Relaxed point defects in Be4MoN4 (P63mc)

Each is one defect in a periodic cell, named by the atoms that it adds and removes. Nearby atoms may have rearranged, and its site needn't be the most stable one. Unless it was free, the lattice is the bulk crystal's, which may come from another functional.

Mo in place of one Be atom (Be71Mo19N72, charge +3, atomic moments summing to 0.9 μB), loosely relaxed in r2SCAN:
162
Lattice="8.5203 0 0 4.2602 7.3788 0 0 0 19.7518" pbc="T T T"
N 2.818 1.629 0.035
N 5.676 1.625 0.047
N 4.25 4.091 0.04
N 7.096 4.08 0.038
N 9.92 4.082 0.033
N 8.509 6.549 0.047
N 5.663 6.56 0.04
N 11.348 6.561 0.047
N 8.507 1.63 0.221
Mo 1.435 0.795 1.329
Mo 4.246 0.812 1.277
Mo 7.062 0.796 1.329
Mo 2.824 3.273 1.276
Mo 5.672 3.272 1.284
Mo 8.508 3.303 1.329
Mo 4.248 5.733 1.285
Mo 7.088 5.73 1.279
Mo 9.931 5.727 1.277
N 2.83 1.626 2.669
N 5.654 1.623 2.671
N 8.503 1.627 2.711
N 4.242 4.086 2.661
N 7.08 4.093 2.671
N 9.926 4.092 2.67
N 5.667 6.54 2.671
N 8.502 6.545 2.663
N 11.335 6.54 2.671
Be 0.002 0.002 3.491
Be 1.422 2.462 3.49
Be 4.26 2.463 3.478
Be 7.101 2.462 3.491
Be 2.842 4.919 3.479
Be 5.681 4.921 3.48
Be 8.523 4.941 3.489
Be 7.119 7.373 3.488
Be 9.924 7.371 3.488
N 2.839 -0.001 5.089
N 1.42 2.46 5.091
N 4.258 2.46 5.084
N 7.096 2.46 5.091
N 5.678 4.918 5.085
N 8.519 4.919 5.089
N 11.359 4.918 5.085
N 4.258 7.376 5.091
N 9.938 7.378 5.089
Be 8.522 1.642 5.248
Be 2.843 1.643 5.259
Be 5.68 1.642 5.257
Be 4.262 4.102 5.251
Be 7.101 4.103 5.259
Be 9.943 4.102 5.259
Be 5.682 6.561 5.259
Be 8.522 6.561 5.28
Be 11.361 6.56 5.257
Be 2.837 0.003 6.767
Be 5.683 0.002 6.767
Be 8.52 0.001 6.766
Be 1.419 2.46 6.765
Be 4.26 2.463 6.763
Be 7.1 2.46 6.766
Be 2.842 4.919 6.763
Be 5.678 4.919 6.764
Be 8.521 4.917 6.767
N 2.845 1.645 7.431
N 5.684 1.645 7.431
N 8.524 1.644 7.434
N 4.264 4.104 7.432
N 7.104 4.104 7.43
N 9.945 4.104 7.431
N 5.684 6.563 7.43
N 8.524 6.563 7.425
N 11.365 6.563 7.432
Be 1.422 0.824 8.242
Be 4.264 0.825 8.242
Be 7.104 0.823 8.243
Be 2.844 3.283 8.245
Be 5.682 3.283 8.245
Be 8.524 3.281 8.241
Be 4.263 5.742 8.245
Be 7.102 5.741 8.24
Be 9.945 5.742 8.242
N 1.425 0.824 9.877
N 4.266 0.823 9.878
N 7.102 0.822 9.88
N 2.845 3.283 9.883
N 5.683 3.283 9.882
N 8.525 3.284 9.876
N 4.264 5.742 9.883
N 7.104 5.741 9.877
N 9.944 5.744 9.878
Mo 2.846 1.64 11.108
Mo 5.686 1.644 11.11
Mo 8.524 1.644 11.102
Mo 4.265 4.103 11.115
Mo 7.108 4.103 11.106
Mo 9.945 4.105 11.108
Mo 5.689 6.565 11.106
Mo 8.522 6.562 11.106
Mo 11.365 6.562 11.11
N 1.432 0.828 12.514
N 4.27 0.823 12.518
N 7.111 0.829 12.53
N 2.85 3.288 12.536
N 5.695 3.288 12.533
N 8.531 3.29 12.513
N 4.272 5.753 12.533
N 7.116 5.751 12.52
N 9.945 5.751 12.518
Be 0.015 0.019 13.229
Be 4.266 2.43 13.224
Be 9.919 2.449 13.231
Be 7.124 2.465 13.229
Be 5.705 4.934 13.221
Be 11.337 4.939 13.223
Be 2.839 0.003 13.258
Be 8.522 4.915 13.259
Be 9.925 7.37 13.252
Be 2.862 3.293 14.774
Be 5.671 3.29 14.796
Be 4.264 5.728 14.797
N 2.849 0.001 14.91
N 5.683 0.002 14.907
Be 7.096 0.819 14.879
N 1.442 2.472 14.869
N 4.269 2.466 14.873
N 7.096 2.466 14.879
N 2.849 4.926 14.872
N 5.685 4.925 14.869
N 8.525 4.928 14.911
Be 7.101 5.74 14.935
N 4.262 7.377 14.881
Be 1.426 0.824 14.987
Be 4.261 0.827 14.957
Be 8.526 3.281 14.998
Be 9.946 5.737 14.953
Be 4.268 2.509 16.549
Be 6.932 2.523 16.494
Be 1.611 2.566 16.479
Be 2.885 4.905 16.546
Be 5.65 4.906 16.532
Be 4.228 7.21 16.497
Be 8.524 4.98 16.59
Be 7.153 7.354 16.589
Be 9.896 7.354 16.585
N 1.488 0.85 17.211
N 8.571 3.315 17.19
N 4.264 0.828 17.317
N 7.048 0.798 17.304
N 2.871 3.3 17.331
N 5.678 3.291 17.332
N 4.266 5.738 17.333
N 7.086 5.731 17.33
N 9.949 5.738 17.319
Be 2.969 1.673 18.157
Be 5.578 1.658 18.161
Mo 8.558 1.67 18.156
Be 4.251 4.094 18.153
Be 6.94 4.203 18.184
Be 10.05 4.199 18.16
Be 5.689 6.384 18.181
Be 11.328 6.457 18.163
Be 8.519 6.558 18.18

Mo in place of one Be atom (Be71Mo19N72, charge +1, atomic moments summing to 0.9 μB), loosely relaxed in r2SCAN:
162
Lattice="8.5203 0 0 4.2602 7.3788 0 0 0 19.7518" pbc="T T T"
N 2.817 1.634 0.021
N 5.69 1.631 0.024
N 4.256 4.098 0.027
N 7.104 4.087 0.022
N 9.917 4.088 0.024
N 5.662 6.574 0.016
N 8.514 6.556 0.03
N 11.359 6.577 0.022
N 8.513 1.643 0.274
Mo 1.438 0.801 1.337
Mo 4.251 0.819 1.262
Mo 7.072 0.808 1.337
Mo 2.836 3.283 1.262
Mo 5.676 3.278 1.266
Mo 8.508 3.31 1.342
Mo 4.251 5.738 1.266
Mo 7.091 5.743 1.259
Mo 9.94 5.739 1.263
N 2.842 1.636 2.674
N 5.653 1.634 2.675
N 8.509 1.635 2.742
N 4.248 4.093 2.661
N 7.077 4.108 2.677
N 9.938 4.107 2.676
N 5.673 6.54 2.676
N 11.342 6.541 2.676
N 8.507 6.553 2.662
Be 1.431 2.471 3.474
Be 4.264 2.468 3.458
Be 7.096 2.472 3.475
Be 2.844 4.926 3.458
Be 5.685 4.928 3.46
Be 8.525 4.95 3.467
Be 4.265 7.378 3.475
Be 7.124 7.377 3.466
Be 9.926 7.376 3.467
N 0.001 0 5.085
N 2.842 0.003 5.08
N 5.68 0.003 5.08
N 1.424 2.465 5.084
N 4.26 2.464 5.077
N 7.097 2.465 5.085
N 2.842 4.922 5.078
N 5.68 4.923 5.079
N 8.521 4.924 5.08
Be 2.846 1.647 5.238
Be 5.682 1.646 5.239
Be 8.524 1.646 5.209
Be 4.264 4.106 5.231
Be 7.103 4.108 5.239
Be 9.946 4.108 5.238
Be 5.685 6.564 5.239
Be 11.363 6.563 5.238
Be 8.524 6.566 5.262
Be 2.839 0.006 6.76
Be 5.686 0.006 6.76
Be 8.522 0.008 6.759
Be 4.262 2.466 6.757
Be 7.105 2.462 6.759
Be 9.939 2.462 6.759
Be 2.844 4.922 6.757
Be 5.68 4.922 6.757
Be 8.522 4.919 6.76
N 2.847 1.648 7.425
N 5.686 1.648 7.425
N 8.526 1.648 7.433
N 4.266 4.107 7.427
N 7.106 4.107 7.425
N 9.947 4.107 7.425
N 5.687 6.567 7.425
N 8.526 6.567 7.419
N 11.366 6.566 7.426
Be 1.423 0.827 8.246
Be 4.265 0.827 8.246
Be 7.106 0.826 8.246
Be 2.845 3.285 8.247
Be 5.685 3.285 8.247
Be 8.525 3.283 8.247
Be 4.265 5.745 8.246
Be 7.103 5.744 8.245
Be 9.947 5.744 8.246
N 1.426 0.823 9.873
N 4.265 0.822 9.875
N 7.103 0.821 9.873
N 2.845 3.282 9.876
N 5.684 3.284 9.876
N 8.526 3.284 9.873
N 4.266 5.743 9.876
N 7.104 5.742 9.875
N 9.944 5.744 9.875
Mo 2.844 1.642 11.108
Mo 5.688 1.643 11.107
Mo 8.524 1.641 11.101
Mo 4.262 4.104 11.11
Mo 7.107 4.102 11.107
Mo 9.947 4.103 11.108
Mo 5.685 6.565 11.107
Mo 8.522 6.56 11.11
Mo 11.367 6.561 11.108
N 1.426 0.828 12.501
N 4.27 0.828 12.507
N 7.114 0.829 12.505
N 2.852 3.288 12.519
N 5.694 3.287 12.516
N 8.53 3.283 12.499
N 7.109 5.746 12.51
N 9.95 5.746 12.508
N 4.271 5.752 12.517
Be 4.266 2.443 13.247
Be 5.687 4.923 13.249
Be 11.351 4.931 13.248
Be 2.821 0.004 13.269
Be 8.523 0.025 13.279
Be 7.125 2.447 13.274
Be 9.91 2.44 13.271
Be 8.517 4.894 13.271
Be 9.94 7.377 13.263
N 1.44 2.467 14.889
N 4.267 2.462 14.887
N 7.095 2.458 14.902
Be 2.853 3.285 14.874
Be 5.678 3.28 14.913
N 2.845 4.923 14.888
N 5.682 4.92 14.889
N 8.521 4.925 14.897
Be 4.261 5.735 14.921
N 4.258 7.376 14.91
N 7.111 7.371 14.894
N 9.926 7.368 14.887
Be 4.255 0.818 14.967
Be 7.101 5.735 14.963
Be 9.937 5.731 14.969
Be 1.428 0.814 15.131
Be 7.081 0.809 15.067
Be 8.522 3.278 15.131
Be 1.568 2.537 16.53
Be 4.265 2.483 16.576
Be 6.984 2.483 16.559
Be 2.86 4.908 16.577
Be 5.667 4.908 16.568
Be 8.52 4.968 16.583
Be 4.208 7.262 16.568
Be 7.157 7.345 16.579
Be 9.877 7.342 16.57
N 1.547 0.809 17.143
N 8.555 3.354 17.138
N 6.964 0.755 17.176
N 4.255 0.814 17.306
N 2.865 3.294 17.326
N 5.674 3.284 17.32
N 4.259 5.73 17.317
N 7.096 5.728 17.311
N 9.931 5.727 17.308
Be 2.916 1.633 18.109
Be 5.619 1.613 18.11
Be 4.253 4.095 18.135
Be 7.034 4.152 18.127
Be 9.971 4.154 18.115
Be 5.699 6.475 18.119
Be 8.514 6.55 18.15
Be 11.305 6.515 18.113
Mo 8.536 1.607 18.201
